Relaxed point defects in Ag2In2SiS6 (Cc)

Each is one defect in a periodic cell, named by the atoms that it adds and removes. Nearby atoms may have rearranged, and its site needn't be the most stable one. Unless it was free, the lattice is the bulk crystal's, which may come from another functional.

One interstitial Cd atom (Ag12CdIn12S36Si6, charge +2), loosely relaxed in r2SCAN:
67
Lattice="4.0607 0 -11.5313 -12.2471 0 -0.0029 -6.1235 10.8132 -0.0015" pbc="T T T"
In -3.919 0.465 -11.487
Ag -8.06 0.653 -11.515
In -10.041 4.004 -11.509
S -5.853 1.861 -10.798
S 0.279 5.423 -10.845
S -5.889 9.056 -10.819
S -3.781 5.525 -10.287
S 2.394 1.931 -10.155
S -9.871 9.153 -10.181
Ag -0.115 1.469 -9.777
Ag -6.272 5.086 -9.799
Ag -12.387 8.871 -9.847
Si -11.894 5.222 -8.754
Si -5.734 1.687 -8.69
Si -5.755 8.878 -8.711
S -3.711 1.703 -8.075
S -0.733 3.559 -8.061
S -9.862 5.324 -8.112
In -3.061 6.486 -8.146
S -6.83 7.169 -8.061
S -3.716 8.916 -8.132
In -9.019 2.857 -8.017
S -12.824 7.021 -8.036
In -9.066 10.115 -8.05
S -12.979 10.812 -8.049
S -6.617 3.436 -7.834
S -6.642 10.612 -7.836
S -3.79 5.478 -5.981
S -9.881 1.884 -5.908
S -9.934 9.054 -5.914
Ag -4.138 10.215 -5.858
In 0.171 3.028 -5.784
Cd -9.97 6.495 -5.808
In -5.912 6.792 -5.762
In -12.048 10.465 -5.757
Ag -3.978 2.963 -5.745
Ag -13.102 6.976 -5.528
S -1.779 1.723 -5.033
S -7.82 5.325 -5.045
S -14.072 9.161 -5.002
S -5.744 1.686 -4.376
S -11.787 5.159 -4.441
S -5.769 8.864 -4.418
Ag -8.255 9.259 -3.951
Ag -8.259 2.028 -3.928
Ag -2.483 5.495 -3.796
Si -1.638 1.877 -2.92
Si -7.766 5.529 -2.907
Si -13.902 9.169 -2.857
S -11.849 1.88 -2.355
S -5.73 5.504 -2.357
S -11.858 9.08 -2.359
S -8.926 7.195 -2.337
S -8.911 0.022 -2.245
In -4.946 0.678 -2.234
S -2.805 3.516 -2.242
In -11.055 4.258 -2.162
In -4.979 7.926 -2.248
S -2.518 0.139 -2.055
S -8.628 3.774 -2.061
S -14.788 7.399 -2.065
S -5.828 1.703 -0.156
S -11.998 5.336 -0.166
S -5.892 8.943 -0.19
Ag -5.997 4.223 -0.032
In -8.032 7.67 -0.022
Ag -12.157 7.862 -0.002

One interstitial Cd atom (Ag12CdIn12S36Si6), relaxed in r2SCAN:
67
Lattice="4.0607 0 -11.5313 -12.2471 0 -0.0029 -6.1235 10.8132 -0.0015" pbc="T T T"
Ag -8.259 0.763 -11.518
Ag -2.007 4.22 -11.483
In -3.938 7.591 -11.481
Ag -7.998 8.059 -11.479
In -4.013 0.5 -11.439
S 0.091 5.662 -10.787
S -5.96 1.857 -10.733
S -5.723 9.124 -10.667
S 2.232 2.33 -10.362
S -3.855 5.484 -10.174
S -9.875 9.197 -10.151
Ag -12.356 8.57 -9.96
Ag -6.394 5.157 -9.679
Ag -0.106 1.622 -9.621
In -3.116 10.788 -8.828
Si -11.946 5.475 -8.667
Si -5.713 1.77 -8.621
Si -5.914 8.812 -8.578
S -3.654 1.808 -8.124
Cd -9.122 3.207 -8.109
S -9.954 5.606 -8.116
S -0.847 3.784 -8.028
In -2.949 6.152 -7.967
S -7.145 7.207 -8.035
In -9.183 10.17 -7.955
S -12.649 10.719 -7.962
S -6.623 3.447 -7.751
S -12.945 7.169 -7.835
S -6.71 10.643 -7.823
S -4.065 8.502 -7.557
S -10.013 2.024 -5.983
S -3.904 5.365 -5.833
In -5.941 6.856 -5.813
S -9.93 9.138 -5.817
Ag -4.046 2.85 -5.694
In 0.113 3.259 -5.734
Ag -10.124 6.593 -5.712
In -12.064 10.373 -5.538
Ag -4.069 10.442 -5.427
S -1.763 1.794 -5.01
S -7.885 5.459 -5.023
S -14.099 9.07 -4.984
S -11.945 5.355 -4.399
S -5.824 8.911 -4.355
S -5.86 1.718 -4.317
Ag -8.405 2.188 -4.058
Ag -2.193 5.822 -4.027
Ag -8.298 9.366 -3.886
Si -1.706 2.045 -2.902
Si -7.817 5.593 -2.921
Si -13.955 9.216 -2.867
S -2.841 3.747 -2.363
S -11.93 2.006 -2.286
S -5.811 5.537 -2.256
S -11.902 9.173 -2.333
S -8.928 0.088 -2.227
In -5.045 0.792 -2.163
In -11.144 4.414 -2.239
S -8.931 7.27 -2.24
In -5.027 7.927 -2.238
S -8.726 3.844 -2.092
S -2.606 0.303 -2.036
S -14.836 7.456 -2.043
S -11.993 5.514 -0.18
S -5.929 9.007 -0.168
In -14.238 4.421 -0.104
S -5.899 1.727 -0.044

One interstitial Cd atom (Ag12CdIn12S36Si6, charge +1, atomic moments summing to 0.6 μB), loosely relaxed in r2SCAN:
67
Lattice="4.0607 0 -11.5313 -12.2471 0 -0.0029 -6.1235 10.8132 -0.0015" pbc="T T T"
In -3.92 0.472 -11.488
Ag -8.066 0.651 -11.512
In -10.042 4.001 -11.491
S 0.269 5.418 -10.852
S -5.856 1.867 -10.799
S -5.889 9.049 -10.819
S -3.791 5.517 -10.282
S 2.386 1.903 -10.165
S -9.865 9.163 -10.187
Ag -12.377 8.881 -9.854
Ag -0.12 1.468 -9.789
Ag -6.276 5.085 -9.774
Si -11.888 5.223 -8.76
Si -5.728 1.697 -8.69
Si -5.745 8.882 -8.71
S -6.852 0.011 -8.052
S -3.701 1.738 -8.093
S -0.735 3.563 -8.072
S -9.853 5.307 -8.127
In -3.058 6.473 -8.138
S -12.827 7.025 -8.065
S -6.827 7.18 -8.057
S -3.705 8.914 -8.136
In -9.023 2.839 -8.028
In -9.064 10.133 -8.043
S -6.616 3.433 -7.822
S -6.622 10.623 -7.845
S -3.789 5.477 -5.969
S -9.897 1.868 -5.92
S -9.94 9.07 -5.929
Ag -4.162 10.201 -5.856
In 0.155 3.036 -5.773
Cd -10.003 6.481 -5.786
In -5.918 6.779 -5.754
Ag -3.978 2.956 -5.739
In -12.036 10.486 -5.749
Ag -13.05 7.025 -5.55
S -1.787 1.695 -5.028
S -7.818 5.298 -5.042
S -14.081 9.182 -5.008
S -5.76 1.724 -4.366
S -11.818 5.151 -4.418
S -5.786 8.863 -4.418
Ag -8.285 2.049 -3.951
Ag -8.286 9.271 -3.978
Ag -2.415 5.504 -3.812
Si -1.628 1.86 -2.916
Si -7.755 5.51 -2.905
Si -13.902 9.173 -2.867
S -5.714 5.5 -2.365
S -11.861 9.09 -2.353
S -11.844 1.827 -2.347
S -8.899 7.191 -2.337
In -4.979 7.93 -2.252
S -8.903 0.028 -2.247
In -4.95 0.697 -2.242
S -2.781 3.514 -2.242
S -2.527 0.131 -2.052
In -11.066 4.242 -2.14
S -14.787 7.402 -2.075
S -8.608 3.762 -2.047
S -5.831 1.712 -0.154
S -5.893 8.939 -0.19
S -12.006 5.334 -0.117
Ag -6.017 4.227 -0.029
In -8.028 7.661 -0.02
Ag -12.166 7.854 -0.002
